Relaxed point defects in Ga4SiSb2Te (I-42m)

Each is one defect in a periodic cell, named by the atoms that it adds and removes. Nearby atoms may have rearranged, and its site needn't be the most stable one. Unless it was free, the lattice is the bulk crystal's, which may come from another functional.

One Si vacancy (Ga24Sb12Si5Te6, charge +1, atomic moments summing to 0.6 μB), loosely relaxed in r2SCAN:
47
Lattice="3.0112 -9.0337 -6.0252 3.0112 9.0337 -6.0252 9.0337 -3.0112 6.0252" pbc="T T T"
Sb 6.046 -3.035 -9.12
Sb 9.09 -0.093 -8.995
Sb 5.941 3.067 -8.993
Ga 4.373 -4.284 -7.496
Ga 7.617 -1.714 -7.468
Ga 4.318 1.572 -7.497
Te 6.066 -5.989 -6.081
Si 3.024 -2.957 -6.028
Si 9.033 -3.036 -6.039
Te 6.003 -0.025 -6.021
Te 12.035 0.028 -5.955
Si 9.022 2.991 -6
Te 5.927 6.035 -6.04
Ga 14.006 -4.323 -4.923
Ga 7.697 1.577 -4.569
Ga 4.401 4.289 -4.563
Ga 7.68 -4.335 -4.52
Ga 10.414 -1.742 -4.546
Ga 4.308 -1.635 -4.482
Ga 4.727 -7.326 -4.243
Sb 12.201 -3.09 -3.172
Sb 8.949 5.922 -3.053
Sb 9.057 -6.012 -3.023
Sb 5.999 -3.01 -2.991
Sb 9.058 -0.073 -3.027
Sb 6.042 2.934 -3.031
Sb 2.86 -0.069 -2.878
Sb 12.054 3.053 -2.905
Ga 10.358 -10.368 -1.793
Ga 7.394 -7.343 -1.471
Ga 10.763 -4.637 -1.529
Ga 4.666 1.27 -1.511
Ga 10.685 1.301 -1.482
Ga 4.66 -4.644 -1.419
Ga 7.402 -1.387 -1.449
Ga 7.345 4.569 -1.423
Ga 0.962 -1.136 -1.081
Te 9.051 -3.035 -0.014
Si 6.032 -0.03 -0.017
Si 12.047 -0.042 -0.011
Te 9.056 2.971 -0.041
Ga 4.642 -1.406 1.375
Ga 7.357 1.375 1.417
Ga 10.701 -7.267 1.488
Ga 7.432 -4.721 1.462
Ga 10.731 -1.424 1.465
Sb 9.106 0.071 2.958

One Si vacancy (Ga24Sb12Si5Te6, charge -1, atomic moments summing to 0.5 μB), loosely relaxed in r2SCAN:
47
Lattice="3.0112 -9.0337 -6.0252 3.0112 9.0337 -6.0252 9.0337 -3.0112 6.0252" pbc="T T T"
Sb 6.085 -3.106 -9.067
Ga 4.384 -4.412 -7.522
Ga 7.693 -1.672 -7.515
Ga 4.43 1.633 -7.533
Te 6.068 -6.034 -6.062
Si 3.051 -3.031 -6.066
Si 9.071 -3.022 -6.064
Si 3.075 2.979 -6.064
Te 6.04 -0.021 -6.022
Ga 14.902 -2.834 -5.936
Ga 4.485 -7.679 -4.567
Ga 13.743 -4.523 -4.616
Ga 7.694 -4.352 -4.593
Ga 10.478 -1.686 -4.615
Ga 7.733 1.618 -4.574
Ga 4.478 4.315 -4.623
Ga 4.306 -1.653 -4.53
Sb 9.051 -6.033 -3.063
Sb 12.127 -3.063 -3.067
Sb 9.154 -0.01 -3.054
Sb 9.007 5.941 -3.101
Sb 6.099 -9.085 -3.041
Sb 3.096 -6.018 -3.016
Sb 6.035 -3.008 -3.038
Sb 6.015 2.899 -3.03
Sb 2.743 -0.189 -2.947
Ga 7.417 -7.41 -1.492
Ga 10.724 -4.689 -1.506
Ga 7.433 -1.349 -1.513
Ga 4.584 1.215 -1.523
Ga 10.836 1.408 -1.516
Ga 7.374 4.608 -1.496
Ga 4.704 -4.643 -1.406
Te 2.982 -3.043 -0.077
Te 9.05 -3.03 -0.066
Si 6.002 -0.074 -0.052
Te 9.026 2.95 -0.064
Te 9.105 -9.031 -0.029
Si 6.082 -6.065 -0.016
Ga 4.641 -1.482 1.372
Ga 10.747 -1.416 1.418
Ga 7.343 1.33 1.386
Ga 10.745 -7.35 1.483
Ga 7.472 -4.741 1.46
Sb 9.049 0.009 2.896
Sb 9.251 -5.821 3.081
Ga 7.667 -1.665 4.375

One Ga vacancy (Ga23Sb12Si6Te6, charge -3), loosely relaxed in r2SCAN:
47
Lattice="3.0112 -9.0337 -6.0252 3.0112 9.0337 -6.0252 9.0337 -3.0112 6.0252" pbc="T T T"
Sb 6.026 -2.981 -9.028
Ga 7.796 -1.597 -7.57
Ga 4.412 1.754 -7.544
Ga 4.44 -4.394 -7.445
Te 6.007 -6.046 -5.967
Si 3.007 -3.052 -6.007
Si 9.063 -2.982 -6.04
Te 6.012 -0.007 -6.046
Si 3.012 3.012 -6.028
Si 3.249 -8.81 -5.744
Ga 7.666 -4.377 -4.649
Ga 13.783 -4.277 -4.6
Ga 4.351 -1.656 -4.552
Ga 10.437 -1.647 -4.574
Ga 7.677 1.649 -4.597
Ga 4.362 4.405 -4.574
Sb 5.778 -8.882 -3.249
Sb 3.136 -6.264 -3.224
Sb 8.989 -6.038 -3.018
Sb 5.995 -3.068 -3.022
Sb 12.057 -3.015 -2.986
Sb 2.992 -0.011 -2.965
Sb 9.021 -0.02 -3.015
Sb 6.027 3.015 -3.033
Ga 7.275 -7.509 -1.554
Ga 4.532 -4.782 -1.539
Ga 10.692 -4.707 -1.467
Ga 7.329 -1.379 -1.459
Ga 10.683 1.368 -1.46
Ga 7.401 4.676 -1.471
Ga 4.643 1.418 -1.417
Ga 10.782 -10.814 -1.33
Ga 1.236 -1.276 -1.338
Si 6.011 -6.049 -0.079
Te 9.052 -9.023 -0.015
Te 3.016 -3.001 -0.012
Te 9.023 -3.02 0.009
Si 5.984 -0.018 0.018
Te 9.024 3.003 0.024
Ga 7.33 -4.715 1.448
Ga 10.694 -1.338 1.502
Ga 7.363 1.33 1.482
Ga 10.74 -7.45 1.558
Ga 4.591 -1.302 1.561
Sb 9.04 -6.003 3.011
Sb 6.055 -2.997 3.011
Sb 9.016 -0.014 3.071

One Ga vacancy (Ga23Sb12Si6Te6, charge -2, atomic moments summing to 0.5 μB), loosely relaxed in r2SCAN:
47
Lattice="3.0112 -9.0337 -6.0252 3.0112 9.0337 -6.0252 9.0337 -3.0112 6.0252" pbc="T T T"
Sb 6.018 -2.985 -9.048
Ga 4.449 -4.407 -7.462
Ga 7.738 -1.604 -7.546
Ga 4.396 1.66 -7.52
Si 9.059 -2.979 -6.05
Te 6.003 -6.044 -5.965
Si 3.031 -3.054 -6.028
Te 6.006 -0.023 -6.015
Si 3.025 3.012 -6.042
Si 3.191 -8.808 -5.763
Ga 7.668 -4.378 -4.658
Ga 13.759 -4.302 -4.621
Ga 10.417 -1.649 -4.568
Ga 7.677 1.651 -4.577
Ga 4.365 4.396 -4.577
Ga 4.342 -1.672 -4.535
Sb 5.772 -8.839 -3.151
Sb 3.138 -6.268 -3.142
Sb 8.994 -6.032 -3.026
Sb 6.015 -3.061 -3.027
Sb 12.042 -3.042 -3.006
Sb 3.001 -0.002 -2.969
Sb 9.016 -0.021 -3.009
Sb 6.024 3.021 -3.034
Ga 7.314 -7.46 -1.513
Ga 4.614 -4.762 -1.513
Ga 10.683 -4.715 -1.465
Ga 10.678 1.361 -1.462
Ga 7.394 4.677 -1.479
Ga 10.763 -10.799 -1.376
Ga 7.329 -1.378 -1.449
Ga 4.642 1.43 -1.422
Ga 1.263 -1.252 -1.346
Te 9.045 -9.038 -0.018
Si 6.036 -6.044 -0.029
Te 3.002 -3.005 -0.028
Te 9.031 -3.02 0.008
Si 5.983 0.003 0.009
Te 9.018 2.999 0.005
Ga 10.749 -7.473 1.481
Ga 7.361 -4.691 1.461
Ga 4.552 -1.277 1.505
Ga 10.708 -1.343 1.485
Ga 7.367 1.333 1.481
Sb 9.075 -6.017 3.035
Sb 6.023 -2.975 2.997
Sb 9.029 -0.016 3.048

One interstitial Te atom (Ga24Sb12Si6Te7, charge -2), relaxed in r2SCAN:
49
Lattice="3.0112 -9.0337 -6.0252 3.0112 9.0337 -6.0252 9.0337 -3.0112 6.0252" pbc="T T T"
Sb 9.118 -0.062 -9.012
Sb 6.193 -3.083 -8.853
Sb 6.035 2.907 -8.949
Ga 8.456 -2.333 -7.853
Ga 4.446 -4.455 -7.419
Ga 4.513 1.416 -7.311
Te 6.158 -0.291 -6.092
Te 10.589 -4.613 -5.976
Si 3.085 -3.089 -5.966
Si 9.055 2.915 -6.023
Te 6.103 -6.054 -5.931
Te 12.053 -0.098 -5.942
Te 6.03 6.002 -5.933
Si 3.066 8.917 -5.933
Si 8.854 -2.824 -5.569
Ga 7.616 1.492 -4.708
Ga 4.183 4.315 -4.633
Ga 4.411 -7.743 -4.498
Ga 4.389 -1.635 -4.534
Ga 13.833 -4.472 -4.408
Ga 7.558 -4.338 -4.291
Ga 10.387 -1.573 -4.286
Sb 5.944 2.905 -3.333
Sb 12.127 -3.07 -2.962
Sb 3.047 0.016 -2.978
Sb 9.092 -6.054 -2.95
Sb 8.99 0.124 -2.925
Sb 5.901 -2.984 -2.835
Ga 7.082 5.024 -2.408
Ga 10.838 1.256 -1.561
Ga 4.77 1.434 -1.509
Ga 7.449 -7.44 -1.43
Ga 4.626 -4.716 -1.354
Ga 10.795 -4.735 -1.423
Ga 1.44 -1.388 -1.413
Ga 7.443 -1.375 -1.416
Ga 10.704 -10.853 -1.34
Si 12.07 -0.159 -0.095
Si 6.132 0.098 -0.07
Te 9.123 -3.076 -0.017
Te 9.826 2.254 0.647
Ga 7.457 -4.739 1.388
Ga 4.775 -1.197 1.362
Ga 10.75 -7.468 1.499
Ga 10.683 -1.351 1.512
Ga 7.446 1.324 1.525
Sb 6.227 -2.906 2.757
Sb 9.118 -6.03 3
Sb 9.01 -0.125 3.17

One interstitial Te atom (Ga24Sb12Si6Te7, charge -1, atomic moments summing to 0.5 μB), loosely relaxed in r2SCAN:
49
Lattice="3.0112 -9.0337 -6.0252 3.0112 9.0337 -6.0252 9.0337 -3.0112 6.0252" pbc="T T T"
Sb 6.033 2.959 -8.981
Sb 6.135 -3.094 -8.912
Ga 8.077 -1.963 -7.625
Ga 4.412 -4.471 -7.442
Ga 4.543 1.497 -7.32
Te 6.176 -0.178 -6.05
Si 3.056 2.85 -6.065
Te 6.066 -6.096 -5.966
Te 10.988 -4.566 -5.977
Si 3.073 -3.085 -5.994
Te 12.068 -0.069 -5.961
Si 9.073 2.956 -6.034
Te 6.039 5.992 -5.984
Si 3.042 8.906 -5.937
Si 9.026 -2.939 -5.691
Ga 4.433 -1.699 -4.554
Ga 7.669 1.596 -4.63
Ga 4.257 4.312 -4.617
Ga 4.368 -7.739 -4.505
Ga 13.759 -4.45 -4.434
Ga 7.642 -4.439 -4.432
Ga 10.455 -1.582 -4.337
Sb 5.962 2.97 -3.186
Sb 6.115 -9.055 -3.018
Sb 9.141 -6.098 -3.007
Sb 3.075 -0.051 -2.998
Sb 9.009 0.07 -2.954
Sb 6.013 -3.048 -2.928
Sb 12.147 -3.025 -2.898
Ga 6.888 5.189 -2.19
Ga 10.864 1.182 -1.581
Ga 4.731 1.388 -1.502
Ga 7.465 -7.405 -1.447
Ga 4.666 -4.705 -1.409
Ga 10.775 -4.73 -1.436
Ga 1.418 -1.395 -1.423
Ga 7.437 -1.4 -1.443
Ga 10.649 -10.885 -1.325
Si 6.113 0.054 -0.086
Te 9.079 -3.088 -0.012
Te 9.82 2.128 0.64
Ga 4.729 -1.228 1.325
Ga 7.388 -4.704 1.448
Ga 10.723 -7.415 1.5
Ga 10.7 -1.424 1.505
Ga 7.467 1.16 1.562
Sb 6.084 -2.891 2.823
Sb 9.069 -6.024 3.02
Sb 9.038 -0.221 3.191

One interstitial Sb atom (Ga24Sb13Si6Te6, charge +1), loosely relaxed in r2SCAN:
49
Lattice="3.0112 -9.0337 -6.0252 3.0112 9.0337 -6.0252 9.0337 -3.0112 6.0252" pbc="T T T"
Si 6.034 -0.05 -11.965
Sb 6.001 -3.113 -9.005
Sb 8.994 -0.036 -9.004
Sb 6.01 3.022 -9.008
Ga 7.613 -1.689 -7.456
Ga 4.31 1.669 -7.49
Ga 4.614 -4.51 -7.159
Si 3.084 -3.009 -6.01
Si 9.049 -3.004 -6.047
Te 5.999 0.023 -6.046
Te 12.042 0.004 -5.95
Si 9.015 3.051 -5.989
Te 6.231 -6.14 -5.821
Ga 4.382 4.428 -4.653
Ga 10.395 -1.668 -4.574
Ga 7.652 1.667 -4.586
Ga 4.347 -7.681 -4.498
Ga 7.839 -4.406 -4.515
Ga 13.7 -4.413 -4.503
Ga 4.425 -1.665 -4.54
Sb 11.574 -6.818 -3.186
Sb 2.994 -0.014 -3.072
Sb 9.025 0 -3.087
Sb 5.981 3.052 -3.112
Sb 6.08 -3.069 -3.044
Sb 12.003 -3.03 -2.996
Sb 8.94 -6 -2.707
Ga 7.267 4.843 -1.699
Ga 4.627 1.402 -1.593
Ga 10.728 1.368 -1.625
Ga 4.673 -4.654 -1.458
Ga 7.405 -1.373 -1.547
Ga 1.356 -1.325 -1.454
Ga 10.529 -10.842 -1.265
Ga 7.263 -7.493 -1.325
Ga 10.645 -4.549 -1.261
Te 9.166 3.315 -0.513
Si 5.98 0.016 -0.23
Te 3.057 -2.928 -0.028
Si 12.003 0.079 -0.041
Te 8.989 -2.86 0.085
Ga 7.514 1.568 0.644
Ga 4.693 -1.182 1.419
Ga 10.759 -7.346 1.474
Ga 7.378 -4.616 1.469
Ga 10.698 -1.281 1.476
Sb 9.089 -5.966 2.95
Sb 6 -2.879 2.902
Sb 9.305 -0.348 3.524

One interstitial Sb atom (Ga24Sb13Si6Te6, charge +3), relaxed in r2SCAN:
49
Lattice="3.0112 -9.0337 -6.0252 3.0112 9.0337 -6.0252 9.0337 -3.0112 6.0252" pbc="T T T"
Sb 6.106 -2.973 -9.059
Ga 4.437 1.69 -7.46
Ga 7.693 -1.562 -7.423
Ga 4.598 -4.517 -7.288
Si 3.04 -3.019 -6.055
Te 5.996 5.985 -6.066
Si 9.02 -2.993 -6.036
Te 6.038 0.041 -6.02
Te 12.03 -0.017 -6.017
Te 6.17 -6.12 -5.936
Ga 13.823 -4.186 -4.652
Ga 7.713 -4.327 -4.552
Ga 4.411 -1.636 -4.612
Ga 10.333 -1.62 -4.587
Ga 7.675 1.689 -4.559
Ga 4.376 4.337 -4.619
Ga 4.392 -7.676 -4.541
Sb 12.071 -6.031 -3.06
Sb 3.01 -0.038 -3.057
Sb 6.037 -9.057 -3.041
Sb 3.029 -6.016 -3.049
Sb 8.993 -6.05 -2.982
Sb 6.001 -3.037 -3.047
Sb 12.017 -2.931 -2.996
Sb 9.01 0.016 -3.021
Sb 6.012 3.032 -3.028
Ga 4.663 -4.678 -1.477
Ga 1.38 -1.397 -1.507
Ga 7.353 -1.374 -1.522
Ga 4.687 1.322 -1.535
Ga 10.732 1.32 -1.525
Ga 7.321 4.726 -1.505
Ga 10.612 -10.685 -1.44
Ga 7.338 -7.453 -1.407
Ga 10.536 -4.491 -1.253
Si 5.916 -0.127 -0.086
Si 0.117 0.098 -0.121
Te 9 3.015 -0.112
Si 6.012 -6.02 -0.017
Si 12.039 -0.007 -0.03
Te 8.913 -2.923 0.099
Ga 10.683 -7.408 1.427
Ga 4.606 -1.442 1.437
Ga 10.737 -1.36 1.444
Ga 7.242 1.192 1.381
Ga 7.346 -4.713 1.482
Sb 9.051 -6.029 2.971
Sb 6.022 -3.026 2.991
Sb 9.075 -0.045 3.046

One interstitial Sb atom (Ga24Sb13Si6Te6, charge -1), loosely relaxed in r2SCAN:
49
Lattice="3.0112 -9.0337 -6.0252 3.0112 9.0337 -6.0252 9.0337 -3.0112 6.0252" pbc="T T T"
Sb 6.02 -3.05 -9.004
Sb 9.041 0.022 -9.005
Sb 6.029 3.011 -9.01
Ga 4.333 -4.454 -7.493
Ga 7.693 -1.681 -7.462
Ga 4.535 1.557 -7.369
Te 6.135 -5.973 -6.041
Si 3.025 -3.078 -6.001
Si 9.046 -2.954 -6.017
Te 6.104 -0.101 -5.969
Te 12.075 -0.011 -5.984
Si 3.113 2.816 -6.002
Si 9.053 2.971 -5.996
Te 5.988 5.956 -5.998
Si 3.18 -8.943 -5.92
Ga 10.46 -1.69 -4.562
Ga 4.319 4.305 -4.553
Ga 4.509 -7.535 -4.549
Ga 7.77 -4.373 -4.549
Ga 4.399 -1.745 -4.54
Ga 7.725 1.596 -4.529
Ga 13.901 -4.114 -4.326
Sb 9.102 -6.084 -3.027
Sb 6.049 -3.103 -2.995
Sb 3.009 -0.101 -3.002
Sb 9.043 -0.112 -3.014
Sb 6.032 2.969 -3.043
Sb 12.083 -2.959 -2.899
Sb 11.957 2.952 -2.9
Ga 7.185 4.843 -1.637
Ga 10.743 -4.722 -1.452
Ga 7.372 -1.435 -1.453
Ga 4.662 1.339 -1.513
Ga 7.427 -7.377 -1.439
Ga 4.669 -4.717 -1.417
Ga 1.339 -1.398 -1.405
Ga 10.76 1.029 -1.449
Ga 10.625 -10.864 -1.336
Te 9.471 4.278 -0.531
Si 5.958 -0.06 -0.082
Te 9.021 -3.1 0.008
Sb 9.618 1.896 0.771
Ga 4.542 -1.279 1.346
Ga 10.653 -7.344 1.544
Ga 7.336 -4.683 1.521
Ga 10.676 -1.457 1.489
Ga 7.275 1.13 1.496
Sb 5.934 -2.879 2.869
Sb 8.968 -0.21 3.126

One interstitial Sb atom (Ga24Sb13Si6Te6, charge -3), loosely relaxed in r2SCAN:
49
Lattice="3.0112 -9.0337 -6.0252 3.0112 9.0337 -6.0252 9.0337 -3.0112 6.0252" pbc="T T T"
Si 5.977 -0.097 -11.954
Sb 9 0.067 -8.949
Sb 5.943 2.998 -8.947
Sb 6.247 -2.925 -8.689
Ga 4.418 -4.479 -7.484
Ga 7.872 -1.575 -7.193
Ga 4.262 1.852 -7.148
Te 6.077 -6.108 -5.958
Si 3.151 -3.099 -6.038
Te 5.976 6.077 -6.009
Si 9.154 -3.069 -5.887
Te 12.01 0.007 -5.933
Te 6.024 0.066 -5.948
Si 8.971 3.067 -5.923
Ga 4.353 -1.665 -4.554
Ga 4.274 -7.706 -4.49
Ga 7.703 -4.415 -4.51
Ga 10.511 -1.745 -4.454
Ga 7.653 1.697 -4.462
Ga 4.23 4.555 -4.531
Ga 13.909 -4.224 -4.141
Sb 8.979 -0.103 -3.066
Sb 5.844 3.029 -3.106
Sb 6.012 -3.032 -3
Sb 2.936 -0.005 -3.037
Sb 8.975 -6.096 -2.923
Sb 12.128 -2.882 -2.759
Ga 11.369 -5.329 -2.144
Ga 10.677 1.292 -1.689
Ga 7.126 4.774 -1.676
Ga 1.275 -1.376 -1.466
Ga 4.634 1.342 -1.499
Ga 4.629 -4.671 -1.431
Ga 7.392 -1.432 -1.398
Ga 10.508 -10.885 -1.276
Ga 7.318 -7.314 -1.328
Te 9.358 3.524 -1.2
Si 6.027 0.02 -0.087
Te 9.011 -3.032 -0.023
Si 11.766 0.243 0.175
Ga 10.803 -7.355 1.438
Ga 4.598 -1.138 1.408
Ga 7.315 -4.557 1.51
Ga 10.479 -1.345 1.508
Sb 9.545 2.518 1.537
Ga 7.244 1.217 1.577
Sb 9.081 -6.028 2.872
Sb 5.854 -2.84 2.92
Sb 8.861 -0.199 3.248

One interstitial Sb atom (Ga24Sb13Si6Te6, charge +2, atomic moments summing to 0.5 μB), relaxed in r2SCAN:
49
Lattice="3.0112 -9.0337 -6.0252 3.0112 9.0337 -6.0252 9.0337 -3.0112 6.0252" pbc="T T T"
Sb 6.075 -2.993 -9.035
Sb 9.038 -0.042 -9.046
Ga 4.429 1.689 -7.467
Ga 7.695 -1.612 -7.415
Ga 4.592 -4.538 -7.193
Si 3.049 -3.01 -6.044
Si 9.037 -3.049 -6.042
Te 6.034 0.023 -6.03
Te 12.032 -0.03 -6
Te 6.21 -6.182 -5.911
Ga 13.756 -4.264 -4.684
Ga 10.341 -1.671 -4.588
Ga 4.405 -1.637 -4.595
Ga 7.676 1.679 -4.586
Ga 4.342 4.352 -4.634
Ga 4.383 -7.703 -4.536
Ga 7.729 -4.363 -4.529
Sb 3.011 -0.013 -3.06
Sb 9.012 -0.003 -3.064
Sb 5.998 3.03 -3.077
Sb 3.033 -6.019 -3.048
Sb 12.07 -6.03 -2.981
Sb 6.016 -3.03 -3.045
Sb 12.017 -2.962 -2.973
Sb 9.022 -6.056 -2.939
Ga 10.706 1.334 -1.58
Ga 7.326 4.694 -1.55
Ga 4.666 -4.668 -1.479
Ga 1.371 -1.384 -1.514
Ga 7.348 -1.337 -1.528
Ga 4.711 1.324 -1.546
Ga 10.615 -10.692 -1.444
Ga 7.341 -7.459 -1.404
Ga 10.528 -4.485 -1.156
Te 9.021 3.018 -0.23
Si 5.96 -0.066 -0.082
Si 12.015 0.015 -0.065
Si 0.083 0.065 -0.098
Si 6.021 -6.009 -0.019
Te 2.985 -3.024 -0.041
Te 8.874 -2.858 0.11
Ga 7.328 1.282 1.34
Ga 10.699 -7.393 1.432
Ga 4.626 -1.39 1.419
Ga 10.725 -1.327 1.446
Ga 7.338 -4.679 1.485
Sb 9.05 -6.021 2.952
Sb 5.995 -2.998 2.98
Sb 9.075 -0.026 3.072

One interstitial Sb atom (Ga24Sb13Si6Te6, charge -2, atomic moments summing to 0.4 μB), loosely relaxed in r2SCAN:
49
Lattice="3.0112 -9.0337 -6.0252 3.0112 9.0337 -6.0252 9.0337 -3.0112 6.0252" pbc="T T T"
Si 6.01 -0.092 -11.941
Sb 9.006 0.054 -8.956
Sb 5.936 3.036 -8.978
Sb 6.226 -2.971 -8.694
Ga 4.469 -4.567 -7.408
Ga 7.837 -1.57 -7.222
Ga 4.252 1.871 -7.211
Si 3.165 -3.116 -6.076
Te 6.009 0.084 -5.97
Te 5.961 6.051 -6.012
Te 6.12 -6.13 -5.942
Si 9.135 -3.028 -5.889
Te 12.006 0.011 -5.944
Si 8.972 3.072 -5.945
Ga 4.358 -1.659 -4.581
Ga 4.301 -7.678 -4.488
Ga 7.705 -4.388 -4.502
Ga 10.479 -1.689 -4.451
Ga 7.638 1.699 -4.497
Ga 4.249 4.509 -4.519
Ga 13.943 -4.226 -4.123
Sb 2.939 -0.009 -3.06
Sb 5.879 3.02 -3.073
Sb 6.003 -3.018 -3.009
Sb 8.969 -0.04 -3.037
Sb 8.961 -6.097 -2.937
Sb 12.119 -2.879 -2.808
Ga 11.337 -5.302 -2.156
Ga 10.659 1.389 -1.664
Ga 7.15 4.78 -1.642
Ga 1.295 -1.372 -1.47
Ga 4.647 1.309 -1.514
Ga 4.623 -4.658 -1.442
Ga 7.395 -1.431 -1.41
Ga 10.521 -10.889 -1.253
Ga 7.318 -7.327 -1.331
Te 9.406 3.655 -0.943
Te 9.022 -3.046 -0.057
Si 6.002 -0.032 -0.08
Si 11.764 0.244 0.152
Ga 10.761 -7.337 1.404
Ga 4.572 -1.203 1.404
Ga 7.337 -4.536 1.457
Ga 10.483 -1.358 1.48
Ga 7.186 1.165 1.597
Sb 9.501 2.395 1.582
Sb 9.066 -5.991 2.865
Sb 5.883 -2.865 2.925
Sb 8.882 -0.224 3.253

One interstitial Si atom (Ga24Sb12Si7Te6, charge +2), relaxed in r2SCAN:
49
Lattice="3.0112 -9.0337 -6.0252 3.0112 9.0337 -6.0252 9.0337 -3.0112 6.0252" pbc="T T T"
Sb 6.049 -2.988 -9.083
Ga 7.695 -1.618 -7.474
Ga 4.43 1.639 -7.498
Ga 4.549 -4.462 -7.366
Si 3.047 -3.032 -6.078
Si 3.038 2.975 -6.063
Te 6.018 5.977 -6.061
Te 6.141 -6.107 -5.986
Si 9.038 -3.013 -6.049
Te 6.052 0.005 -6.044
Te 12.051 -0.035 -6.031
Ga 13.774 -4.265 -4.653
Ga 4.408 -7.699 -4.563
Ga 7.726 -4.365 -4.57
Ga 4.409 -1.658 -4.616
Ga 10.361 -1.65 -4.586
Ga 7.695 1.659 -4.579
Ga 4.382 4.331 -4.606
Sb 3.041 -6.041 -3.056
Sb 6.025 -3.05 -3.055
Sb 3.027 -0.04 -3.053
Sb 6.055 -9.064 -3.042
Sb 9.068 -6.063 -3.009
Si 12.064 -6.068 -3.045
Sb 12.038 -3.014 -3.025
Sb 9.034 -0.001 -3.024
Sb 6.04 3.013 -3.034
Ga 10.674 -10.683 -1.473
Ga 4.68 -4.695 -1.487
Ga 1.389 -1.4 -1.503
Ga 7.375 -1.387 -1.513
Ga 4.706 1.314 -1.52
Ga 10.742 1.309 -1.504
Ga 7.365 4.693 -1.492
Ga 7.381 -7.441 -1.44
Ga 10.611 -4.571 -1.339
Si 5.968 -0.109 -0.064
Si 0.094 0.05 -0.097
Si 6.039 -6.036 -0.028
Te 9.025 3.003 -0.029
Te 8.968 -2.967 0.054
Ga 10.703 -7.415 1.419
Ga 4.64 -1.44 1.441
Ga 10.738 -1.365 1.442
Ga 7.315 1.232 1.383
Ga 7.37 -4.715 1.47
Sb 9.063 -6.045 2.975
Sb 6.05 -3.034 2.993
Sb 9.087 0.006 3.019

One interstitial Si atom (Ga24Sb12Si7Te6, charge -2), loosely relaxed in r2SCAN:
49
Lattice="3.0112 -9.0337 -6.0252 3.0112 9.0337 -6.0252 9.0337 -3.0112 6.0252" pbc="T T T"
Si 6.023 0.001 -12.009
Sb 9.01 -0.092 -8.993
Sb 6.074 -2.992 -8.948
Ga 4.013 2.115 -7.777
Ga 4.362 -4.364 -7.49
Te 6.121 0.749 -7.471
Ga 7.729 -1.785 -7.253
Te 6.001 -6.038 -6.008
Si 9.115 -3.202 -6.02
Te 12.001 0.013 -6.04
Si 8.904 2.85 -5.959
Te 6.01 6.015 -6.003
Si 2.993 3.1 -5.903
Si 6.528 -0.611 -5.435
Ga 10.272 -1.651 -4.621
Ga 4.511 -1.641 -4.638
Ga 7.665 -4.407 -4.522
Ga 7.607 1.36 -4.513
Ga 4.417 4.385 -4.462
Ga 4.275 -7.677 -4.433
Ga 13.746 -4.297 -4.422
Sb 2.89 -5.709 -3.227
Sb 11.96 -2.872 -3.094
Sb 9.025 -6.054 -2.972
Sb 3.07 -0.052 -3.029
Sb 6.074 2.939 -3.003
Sb 11.997 3.04 -3.002
Sb 9.016 5.997 -2.999
Sb 5.987 -3.097 -2.939
Sb 9.138 -0.008 -2.883
Ga 7.316 -7.41 -1.457
Ga 10.706 -4.568 -1.54
Ga 7.391 -1.388 -1.461
Ga 1.361 -1.33 -1.457
Ga 10.667 -10.714 -1.423
Ga 4.611 -4.77 -1.412
Ga 4.661 1.357 -1.438
Ga 7.46 4.539 -1.415
Ga 10.723 1.392 -1.327
Si 12.084 -5.882 -0.098
Te 9.012 -3.048 0.029
Si 6.03 -0.026 -0.001
Te 9.07 3.012 0.084
Ga 10.59 -7.128 1.254
Ga 7.276 -4.731 1.452
Ga 4.671 -1.354 1.485
Ga 10.698 -1.401 1.495
Ga 7.37 1.329 1.486
Sb 9.029 -0.035 3.04

One interstitial Si atom (Ga24Sb12Si7Te6, charge -4), loosely relaxed in r2SCAN:
49
Lattice="3.0112 -9.0337 -6.0252 3.0112 9.0337 -6.0252 9.0337 -3.0112 6.0252" pbc="T T T"
Si 6.02 -0.174 -11.898
Sb 5.932 2.945 -8.94
Sb 6.367 -3.029 -8.675
Ga 4.375 -4.472 -7.601
Ga 7.889 -1.548 -7.209
Ga 4.107 2.033 -6.902
Si 3.137 -3.122 -6.097
Te 6.08 -6.123 -6.018
Te 6.072 0.037 -6.015
Si 9.163 -3.069 -5.94
Te 12.029 -0.004 -5.916
Ga 7.733 -4.452 -4.572
Ga 4.41 -1.709 -4.637
Ga 7.727 1.608 -4.558
Ga 4.256 4.461 -4.631
Ga 4.31 -7.691 -4.51
Ga 10.605 -1.863 -4.468
Ga 13.938 -4.498 -4.195
Sb 5.879 2.948 -3.207
Sb 9.05 -0.162 -3.096
Sb 2.986 -0.023 -3.108
Sb 6.036 -8.974 -2.954
Sb 9.061 -6.161 -3.05
Sb 6.047 -3.065 -3.037
Sb 12.308 -2.908 -2.787
Ga 11.404 -5.311 -2.214
Ga 7.093 4.734 -1.751
Ga 10.595 1.39 -1.691
Ga 4.649 -4.709 -1.482
Ga 1.318 -1.355 -1.482
Ga 4.66 1.311 -1.518
Ga 7.415 -7.33 -1.388
Ga 7.402 -1.44 -1.436
Ga 10.503 -10.977 -1.193
Te 9.213 3.499 -0.894
Te 9.069 -3.041 -0.073
Si 6.095 0.028 -0.09
Si 6.029 -5.986 0.036
Te 3.005 -2.989 -0.01
Si 11.131 0.825 0.589
Ga 7.367 -4.55 1.437
Ga 4.689 -1.161 1.414
Ga 10.839 -7.356 1.464
Ga 10.448 -1.331 1.535
Ga 7.485 1.184 1.514
Si 9.567 2.483 1.577
Sb 9.075 -6.005 2.884
Sb 5.894 -2.911 2.93
Sb 8.818 -0.297 3.325
